Relaxed structures: Ag3Sn with Cu on 4 of 18 Ag sites and Al on 1 of 6 Sn sites

The cell and atoms relaxed within their starting symmetry. The learned potential PET-MAD chose the sites of any additives.

The crystal (Ag14AlCu4Sn5), relaxed in r2SCAN:
24
Lattice="6.8367 0.0227 -0.0406 3.1635 6.9043 0.0396 0.506 1.648 8.9132" pbc="T T T"
Ag 4.383 5.033 0.245
Ag 2.219 3.165 0.5
Sn 6.226 2.876 0.954
Ag 4.03 0.986 1.25
Ag 1.223 0.683 1.786
Sn 9.074 5.724 2.13
Ag 6.192 5.446 2.615
Ag 4.104 3.527 2.771
Ag 7.993 3.288 3.337
Ag 5.915 1.312 3.706
Sn 2.992 1.117 4.051
Cu 4.068 6.073 4.222
Cu 7.999 5.763 4.662
Al 5.911 3.96 4.989
Ag 3.148 3.787 5.391
Cu 0.775 1.965 5.738
Cu 4.959 1.763 6.165
Ag 5.856 6.478 6.35
Sn 2.922 6.471 6.653
Ag 7.708 4.412 7.018
Ag 4.904 4.115 7.619
Sn 2.735 2.195 7.799
Ag 6.712 1.958 8.326
Ag 7.701 6.994 8.592
